Relaxed structures: amorphous Zr58Sr34Si8 oxynitride with 12% N

A learned potential made each cell by melting and quenching, and DFT then relaxed it at 0 K.

A cell of the glass, with its volume free (N8O56Si3Sr14Zr24), relaxed in r2SCAN+rVV10:
105
Lattice="11.5031 0 0 0 11.5031 0 0 0 11.5031" pbc="T T T"
Zr 10.208 0.24 0.02
O 2.892 0.533 0.092
N 3.255 3.363 0.172
Sr 0.457 8.242 0.328
O 5.926 1.475 0.394
O 2.297 6.552 0.425
O 8.504 1.496 0.638
O 5.195 6.224 0.688
N 11.335 1.766 0.987
O 7.679 4.014 1.065
Zr 9.813 3.147 1.181
O 4.876 10.508 1.169
Zr 3.99 1.889 1.321
Zr 3.423 4.991 1.279
Zr 1.36 11.485 1.319
O 1.89 9.651 1.804
O 10.852 10.698 1.789
O 10.501 4.955 1.905
Sr 3.881 8.208 1.943
Sr 8.491 9.05 1.852
Zr 6.975 2.358 2.092
N 5.34 3.688 2.111
Zr 6.362 5.56 2.132
O 10.552 7.59 2.142
O 8.278 6.381 2.403
O 2.443 1.157 2.617
Si 9.875 6.231 2.725
O 2.643 4.357 2.905
O 6.294 8.748 2.923
Zr 5.758 10.633 2.933
O 8.834 2.682 3.032
O 5.059 1.186 3.183
O 7.705 11.29 3.43
O 5.057 6.18 3.457
Sr 0.353 9.067 3.658
Sr 10.534 1.039 3.781
O 4.231 10.246 4.119
Sr 0.935 5.069 4.228
O 10.168 6.012 4.29
O 9.314 9.409 4.291
Zr 3.354 0.575 4.372
O 2.077 7.481 4.455
Sr 4.43 4.093 4.611
O 1.159 11.282 4.558
Si 8.274 10.547 4.809
O 11.457 3.02 5.088
Sr 5.687 7.802 5.102
Sr 8.77 4.013 5.202
O 6.555 2.87 5.336
O 9.164 0.072 5.699
O 3.378 2.088 5.713
O 7.481 6.374 5.723
O 7.029 9.968 5.727
Sr 9.487 7.631 5.926
Si 1.38 10.94 6.144
O 2.445 5.16 6.217
O 3.004 11.148 6.283
Zr 1.977 7.333 6.4
O 1.158 9.385 6.572
O 0.12 6.764 6.797
Zr 0.302 2.656 6.951
O 5.34 4.784 7.076
N 0.572 0.461 7.25
O 9.811 2.163 7.164
Zr 6.225 2.806 7.235
O 5.396 0.708 7.306
O 7.932 3.995 7.509
Zr 9.816 0.163 7.714
Zr 3.412 1.238 7.673
Zr 7.182 5.997 7.732
Zr 6.281 10.236 7.731
O 3.412 7.098 7.755
Zr 3.391 4.719 7.963
O 2.03 2.842 8.105
O 9.192 6.531 8.05
O 10.956 4.086 8.266
N 6.455 8.223 8.257
O 10.574 9.901 8.356
O 7.992 10.897 8.379
O 4.475 2.873 8.466
Zr 11.168 6.128 8.661
Zr 1.001 10.179 8.894
Zr 9.173 3.07 8.977
O 2.905 11.147 9.014
O 1.599 5.42 9.155
O 1.251 8.252 9.247
O 7.205 2.249 9.253
Sr 8.819 8.71 9.485
N 9.676 1.117 9.624
O 4.216 5.622 9.7
N 6.968 5.676 9.749
O 5.828 10.94 9.766
Zr 2.823 7.052 9.916
O 10.578 7.057 10.317
Zr 5.923 7.325 10.275
Sr 1.088 3.215 10.45
Zr 7.422 0.592 10.452
Sr 5.663 3.785 10.567
O 9.937 3.849 10.721
N 4.027 8.556 10.669
Zr 4.145 10.544 10.75
O 0.481 10.727 10.804
O 8.55 10.54 11.249
Sr 8.789 5.922 11.35
O 7.416 7.959 11.376

A cell of the glass, with its volume free (N8O55Si4Sr13Zr23), relaxed in r2SCAN+rVV10:
103
Lattice="11.483 0 0 0 11.483 0 0 0 11.483" pbc="T T T"
O 3.052 2.901 0.048
Zr 0.916 10.756 0.098
Zr 5.298 7.394 0.325
Zr 8.375 7.79 0.393
O 8.761 2.038 0.637
O 9.897 6.549 0.754
O 11.232 4.203 0.863
O 5.179 11.461 1.21
O 6.992 6.663 1.33
Sr 7.79 11.277 1.307
O 1.36 9.159 1.407
Sr 0.824 2.337 1.753
Sr 4.744 2.541 1.751
O 8.858 9.24 1.765
O 4.032 6.596 1.86
Zr 2.174 7.395 1.88
O 0.913 0.063 1.985
Si 8.66 2.587 2.151
O 8.854 4.216 2.249
Zr 10.611 5.42 2.234
O 4.948 9.06 2.228
Si 4.956 10.659 2.669
O 7.241 2.169 2.889
O 1.025 6.103 2.959
O 9.857 1.924 3.055
O 3.501 11.182 3.215
O 2.474 3.318 3.292
Zr 1.522 10.142 3.292
Sr 7.436 5.557 3.608
Zr 9.14 8.708 3.622
O 9.586 6.75 3.705
Zr 4.756 7.577 3.682
N 2.681 8.36 3.708
N 6.321 10.926 3.654
O 11.073 9.271 3.971
O 11.237 4.193 4.086
O 6.895 7.95 4.101
O 5.045 5.555 4.223
Zr 1.743 4.655 4.453
Zr 6.682 1.147 4.727
O 5.107 2.352 4.814
Zr 10.266 2.57 4.969
O 8.604 9.762 5.246
O 0.229 1.44 5.317
Sr 2.731 1.356 5.272
O 1.789 10.511 5.276
Sr 11.39 7.108 5.369
O 4.71 8.414 5.55
Zr 6.612 9.45 5.562
O 8.472 1.658 5.668
Zr 5.065 4.257 5.708
O 2.348 6.542 5.719
O 3.002 3.845 5.881
Zr 2.612 8.693 5.865
O 7.085 4.343 6.004
Sr 10.729 10.72 6.15
O 5.921 11.283 6.254
O 0.635 4.892 6.674
O 9.877 3.655 6.793
O 9.952 6.312 7.12
O 0.834 8.849 7.081
O 4.661 5.371 7.388
O 6.892 8.631 7.394
O 3.436 9.743 7.446
Zr 7.899 2.98 7.464
Si 10.694 4.892 7.495
Zr 2.552 5.221 7.562
Sr 7.616 6.349 7.813
O 2.956 0.835 7.886
Zr 4.909 0.296 7.989
N 6.214 1.947 8.003
O 0.137 0.023 8.346
O 9.287 10.204 8.299
Sr 4.683 7.809 8.37
Zr 1.797 10.42 8.432
O 2.626 3.601 8.842
O 7.547 4.303 8.916
N 2.373 6.701 8.951
Sr 10.781 7.856 8.958
O 8.908 2.035 9.11
O 10.847 4.852 9.098
O 5.471 10.125 9.09
Zr 7.559 9.532 9.246
Zr 9.855 0.213 9.533
Sr 5.061 4.193 9.663
N 8.485 7.819 9.853
O 4.841 0.985 10.035
Zr 2.59 1.726 10.003
O 1.172 9.001 9.957
Zr 6.966 1.695 10.087
O 5.569 6.413 10.172
Si 2.251 7.759 10.292
N 7.814 11.342 10.306
N 2.653 11.069 10.357
Sr 1.284 4.668 10.601
Sr 9.099 4.226 10.844
O 0.781 1.392 10.87
N 3.676 8.481 10.908
Zr 4.589 10.44 10.924
O 10.514 10.588 11.058
O 6.466 9.046 11.343
O 6.286 3.011 11.401
O 1.532 6.845 11.472

A cell of the glass, with its volume free (N6O54Si3Sr13Zr22), relaxed in r2SCAN+rVV10:
98
Lattice="11.3518 0 0 0 11.3518 0 0 0 11.3518" pbc="T T T"
O 2.494 2.293 0.13
O 8.448 6.708 0.177
O 9.466 3.044 0.395
Zr 2.758 0.067 0.453
O 9.019 0.572 0.535
Zr 6.798 7.981 0.49
Zr 9.595 5.077 0.64
O 8.261 9.28 0.706
O 2.761 4.985 0.922
Zr 5.555 1.44 0.974
O 5.797 6.173 1.012
O 1.006 0.117 1.399
O 5.165 3.429 1.368
Sr 10.352 8.023 1.575
Sr 3.714 7.496 1.673
O 1.391 8.351 1.921
Zr 3.133 3.14 2.03
O 8.047 4.708 2.007
N 3.811 1.122 2.07
O 5.826 8.677 2.132
O 10.859 5.52 2.211
O 6.858 1 2.383
O 1.066 2.923 2.527
Zr 6.179 4.802 2.546
Sr 8.618 10.727 2.61
Sr 8.946 2.612 2.999
Zr 1.084 0.824 3.306
Zr 0.814 4.767 3.489
O 10.538 0.726 3.715
N 3.217 4.251 3.812
O 1.989 6.486 3.755
O 8.108 8.646 3.765
Zr 1.434 8.508 3.909
O 1.86 10.445 3.918
O 6.548 3.352 3.991
O 5.681 6.245 3.956
O 10.812 8.27 4.114
Zr 6.027 8.608 4.143
O 3.915 8.161 4.223
O 10.356 3.933 4.334
Zr 6.29 1.255 4.398
O 5.788 10.545 4.515
O 2.214 1.608 4.843
Zr 3.751 6.103 4.772
O 8.068 1.132 4.982
Zr 9.184 8.152 5.386
Zr 3.486 2.971 5.507
Sr 3.541 10.846 5.629
Si 10.386 4.771 5.723
O 0.623 5.257 5.66
O 9.336 6.032 5.72
O 4.973 1.646 5.913
Sr 7.01 5.115 5.997
O 7.045 7.895 6.038
Sr 10.101 0.829 6.124
O 4.68 4.69 6.059
O 1.968 8.881 6.18
O 9.734 9.644 6.516
O 3.141 6.644 6.761
N 10.382 3.738 7.062
N 2.542 3.457 7.245
Si 3.036 8.211 7.198
O 4.529 8.895 7.216
O 0.842 0.522 7.278
O 7.218 3.519 7.845
Zr 0.898 4.687 7.804
Zr 4.092 5.047 8.01
Zr 6.451 8.198 8.014
Sr 0.386 9.599 7.951
O 3.707 0.252 8.152
O 5.77 6.248 8.243
O 11.239 6.515 8.166
Zr 2.065 1.456 8.375
Sr 5.854 1.54 8.489
Zr 9.024 3.384 8.526
O 2.613 8.641 8.721
O 6.312 10.252 8.656
O 8.259 7.969 8.785
O 2.366 5.613 9.127
N 9.147 1.53 9.385
O 0.929 3.24 9.377
N 4.388 3.751 9.548
Zr 9.879 6.955 9.527
Zr 4.359 9.992 9.459
O 9.025 4.924 9.809
Sr 8.677 10.267 9.89
O 1.686 0.277 10.001
O 10.709 8.735 10.056
O 5.626 8.344 10.192
Sr 6.473 4.809 10.388
Zr 2.635 4.063 10.499
Sr 1.571 7.671 10.649
O 4.775 0.304 10.762
O 7.01 2.276 10.939
Si 8.584 1.82 10.971
O 11.044 6.203 11.073
Sr 0.068 1.663 11.186
O 3.288 9.519 11.24

A cell of the glass, with its volume free (N8O54Si3Sr14Zr23), relaxed in r2SCAN+rVV10:
102
Lattice="11.5364 0 0 0 11.5364 0 0 0 11.5364" pbc="T T T"
O 8.033 0.403 0.059
O 9.73 3.447 0.184
O 2.539 10.368 0.225
Sr 7.517 4.654 0.316
Zr 0.341 6.549 0.424
O 0.903 2.895 0.585
O 3.143 4.769 0.816
O 6.663 6.965 0.799
O 1.8 7.715 1.012
O 10.545 10.163 0.999
Zr 4.485 10.728 0.981
Si 10.904 0.233 1.21
N 3.844 1.538 1.186
O 6.484 2.54 1.272
Sr 8.533 8.545 1.39
O 0.845 0.322 1.885
Zr 2.596 3.118 1.876
O 11.37 5.324 1.905
Zr 7.947 0.735 2.043
Sr 4.086 6.89 1.994
Zr 10.813 3.269 2.108
O 5.959 11.463 2.128
N 9.953 1.283 2.219
Sr 1.422 9.599 2.439
N 4.067 9.413 2.464
Zr 5.208 1.829 2.845
O 8.306 10.448 2.857
O 1.017 3.057 3.224
N 4.067 3.431 3.312
O 7.209 1.758 3.764
O 9.942 3.645 3.935
O 5.32 6.197 3.86
O 8.493 7.786 3.927
O 1.063 7.582 4.178
Zr 4.69 9.918 4.3
O 4.33 0.537 4.401
Sr 0.112 0.895 4.391
O 7.136 4.405 4.516
Sr 0.762 5.167 4.54
Zr 7.807 9.65 4.58
Zr 4.664 4.578 4.921
Zr 7.084 6.4 4.89
Zr 8.418 2.883 5.029
O 0.672 10.01 5.005
O 6.2 8.472 5.094
Si 1.607 8.649 5.312
N 3.217 9.172 5.352
O 6.521 11.021 5.373
O 2.939 5.18 5.605
Sr 10.443 7.972 5.63
O 9.72 1.323 6.013
Zr 5.28 1.043 6.152
O 8.975 9.856 6.205
O 4.698 3 6.367
O 8.677 6.495 6.437
O 1.036 1.65 6.507
O 5.875 5.835 6.469
O 7.085 1.765 6.71
O 8.531 3.854 6.805
Sr 3.98 7.317 6.926
N 1.211 8.029 6.883
Zr 8.294 0.174 7.101
O 11.481 5.327 7.15
Sr 2.08 10.821 7.141
Sr 2.48 3.467 7.386
O 4.324 0.162 7.618
Sr 7.559 8.321 7.659
Zr 9.575 5.133 7.754
Zr 11.172 1.542 7.946
Sr 6.343 3.967 8.081
O 6.891 10.614 8.18
Zr 0.875 6.805 8.408
O 2.752 5.866 8.54
O 10.167 7.262 8.722
O 5.504 8.274 8.685
O 0.495 11.475 8.746
N 9.333 0.571 8.76
O 10.085 3.246 8.97
O 3.174 9.593 8.987
Zr 5.112 10.339 9.066
O 1.055 2.58 9.176
O 8.472 5.589 9.571
O 4.01 3.196 9.916
Si 9.166 7.011 10.002
Sr 10.516 10.127 9.988
O 7.072 2.721 10.14
O 5.532 5.433 10.117
O 0.802 8.173 10.05
O 8.027 8.17 10.097
Zr 8.888 1.722 10.385
Zr 3.43 5.138 10.366
N 0.921 5.395 10.408
O 4.962 0.307 10.489
Zr 11.498 3.627 10.487
Zr 5.879 7.418 10.566
Zr 2.615 8.713 10.714
Sr 1.854 0.9 10.794
O 3.846 7.098 10.979
Zr 5.302 2.13 11.095
O 5.132 9.358 11.085
O 10.829 0.848 11.179
O 9.897 7.01 11.453

A cell of the glass, with its volume free (N8O56Si3Sr14Zr24), relaxed in r2SCAN+rVV10:
105
Lattice="11.5293 0 0 0 11.5293 0 0 0 11.5293" pbc="T T T"
O 8.086 8.189 0.176
Zr 1.198 1.675 0.338
O 4.405 4.243 0.347
Si 9.409 2.646 0.727
O 6.392 6.108 0.944
O 5.527 0.866 0.971
O 8.169 1.644 0.968
O 10.819 1.975 1.238
Zr 4.166 2.391 1.327
O 6.005 9.554 1.289
O 1.203 11.282 1.291
Zr 7.274 11.401 1.449
O 3.327 6.654 1.51
O 9.189 3.972 1.648
N 2.095 3.015 1.692
O 1.683 8.826 1.768
Sr 3.691 10.599 1.805
O 0.655 6.355 1.903
Zr 7.042 7.783 1.948
Zr 4.905 5.37 2.079
Si 1.964 7.275 2.167
Sr 10.468 8.395 2.221
O 8.962 10.733 2.276
Sr 11.313 4.268 2.827
O 8.682 6.96 2.815
O 5.402 3.427 2.853
Sr 11.16 0.22 3.01
N 3.644 1.223 3.242
O 6.899 0.41 3.521
O 5.962 6.567 3.461
O 3.402 4.994 3.763
O 2.175 7.354 3.803
Sr 8.052 3.256 3.871
O 7.286 8.953 3.874
Zr 2.513 2.876 3.951
O 10.227 9.799 4.243
Zr 5.345 1.457 4.337
Zr 8.39 10.576 4.347
N 0.784 1.959 4.447
Si 2.402 5.972 4.619
Zr 7.795 6.982 4.771
O 1.071 5.091 4.862
O 10.127 3.925 5.073
O 9.244 1.124 5.283
O 7.581 5.121 5.342
Sr 5.218 5.02 5.535
Sr 2.391 0.169 5.635
O 6.348 2.71 5.66
N 3.597 2.72 5.8
O 1.555 9.481 5.778
Zr 10.983 2.264 5.937
O 9.557 7.066 5.891
O 4.957 0.274 5.961
O 3.157 6.386 6.005
Zr 10.804 5.463 6.418
Sr 10.671 9.146 6.412
O 8.33 10.304 6.397
O 6.915 7.616 6.491
O 11.343 0.294 6.78
Zr 2.189 8.121 6.96
Zr 5.012 2.074 7.199
Sr 5.933 9.767 7.211
O 0.294 3.665 7.308
Zr 8.906 0.508 7.368
N 0.735 6.666 7.373
Sr 7.71 3.816 7.612
Sr 2.539 4.46 7.629
O 7.106 1.21 7.856
O 9.697 2.332 7.893
O 2.479 0.109 8.017
O 5.151 4.145 7.986
Zr 8.273 7.12 7.97
O 3.882 8.436 8.017
N 9.666 5.32 8.112
Zr 0.582 11.001 8.493
N 1.159 9.061 8.751
N 9.837 8.133 8.855
O 9.908 11.003 8.924
O 4.492 1.711 9.125
O 7.043 6.044 9.077
O 7.368 8.86 9.099
Zr 10.797 3.693 9.203
Zr 0.009 7.142 9.25
O 5.278 10.662 9.53
O 3.307 5.786 9.554
Zr 3.495 0.103 9.749
Zr 5.401 5.135 9.88
Zr 3.3 7.833 9.864
O 0.895 2.9 10.23
Zr 9.164 9.496 10.22
Sr 6.756 1.497 10.264
O 11.237 5.393 10.336
O 1.174 11.523 10.326
O 6.734 3.836 10.373
O 5.157 7.498 10.519
O 9.477 3.055 10.677
Zr 6.157 9.255 10.673
O 1.499 7.554 10.845
O 3.277 9.727 10.963
O 7.667 10.799 11.016
Sr 8.487 5.488 11.232
Zr 1.188 9.678 11.421
O 3.193 1.159 11.494
Sr 1.892 5.054 11.49
O 10.756 9.279 11.451

A cell of the glass, with its volume free (N8O56Si3Sr14Zr24), relaxed in r2SCAN+rVV10:
105
Lattice="11.6317 0 0 0 11.6317 0 0 0 11.6317" pbc="T T T"
O 4.945 11.51 0.007
O 7.745 4.757 0.257
O 10.137 9.09 0.348
O 1.751 3.3 0.587
Zr 0.638 1.152 0.695
O 7.544 10.005 0.751
N 4.358 8.59 0.91
Zr 9.409 10.996 0.881
O 5.109 2.853 1.218
O 10.276 5.542 1.281
O 1.04 8.797 1.417
O 10.957 2.597 1.496
Zr 2.622 7.449 1.565
Zr 3.923 1.199 1.661
Zr 0.342 4.538 1.664
Zr 10.805 7.6 1.705
Zr 5.702 9.985 1.675
O 3.696 5.486 1.808
O 8.506 7.233 1.874
O 10.989 0.069 2.02
Zr 8.351 5.243 2.033
O 1.923 0.843 2.251
N 0.935 6.325 2.329
O 8.485 0.66 2.464
N 4.908 11.552 2.77
Zr 4.768 4.183 2.96
Zr 9.921 1.899 3.099
O 6.547 5.236 3.118
O 3.668 2.437 3.385
O 10.55 8.371 3.411
O 5.922 8.98 3.37
N 9.026 3.744 3.483
Sr 0.435 10.121 3.549
O 1.039 3.938 3.554
O 2.995 7.628 3.637
Sr 8.255 8.514 3.93
Zr 1.844 2.07 4.199
Zr 1.98 5.84 4.167
Sr 3.587 9.99 4.201
Sr 6.532 0.858 4.566
N 3.783 5.009 4.631
Sr 5.3 7.017 4.635
O 11.294 1.753 4.66
O 5.876 3.287 4.684
O 1.778 0.073 4.92
Zr 7.619 4.274 4.977
O 7.93 6.322 5.174
O 7.78 10.611 5.27
O 10.644 10.741 5.691
O 1.297 8.8 5.757
O 0.898 5.914 5.879
N 2.291 2.639 6.108
O 8.373 2.667 6.128
Zr 4.15 3.518 6.123
Sr 11.01 3.804 6.2
O 9.617 8.315 6.203
Zr 0.295 0.396 6.301
O 4.096 9.568 6.409
Zr 11.39 7.427 6.663
Zr 8.926 10.217 6.72
O 5.988 7.12 7.036
N 5.456 1.984 7.082
O 7.196 4.734 7.12
Zr 8.322 6.866 7.193
Zr 2.267 9.356 7.355
O 4.143 4.839 7.649
N 10.182 5.998 7.563
O 11.349 1.767 7.729
O 6.06 10.954 7.713
Zr 5.538 8.944 7.756
O 7.748 8.902 7.815
O 1.425 11.127 7.784
Zr 7.352 2.824 7.922
Si 5.514 0.761 8.218
O 0.772 8.121 8.293
O 3.601 8.073 8.413
O 9.438 11.347 8.384
Sr 2.168 1.787 8.489
Zr 5.845 5.579 8.59
Sr 2.171 6.041 8.62
O 4.15 0.515 9.152
O 9.02 2.764 9.245
O 7.711 6.46 9.182
O 6.711 1.204 9.259
Zr 10.268 1.175 9.48
O 6.25 3.842 9.481
O 2.319 3.877 9.683
O 5.791 8.989 9.786
Sr 7.508 10.628 9.839
Sr 9.542 5.043 10.021
O 2.974 10.077 10.239
O 5.036 6.38 10.28
O 0.271 2.316 10.372
Zr 4.025 8.22 10.55
Sr 0.598 9.288 10.63
Si 3.695 11.477 10.6
Si 1.124 3.659 10.724
O 0.211 4.944 10.962
O 11.314 11.543 10.992
O 8.87 0.64 11.082
O 2.377 7.143 11.065
O 2.621 0.864 11.301
Sr 4.123 4.428 11.291
Sr 7.142 2.401 11.385
Sr 7.164 7.412 11.388
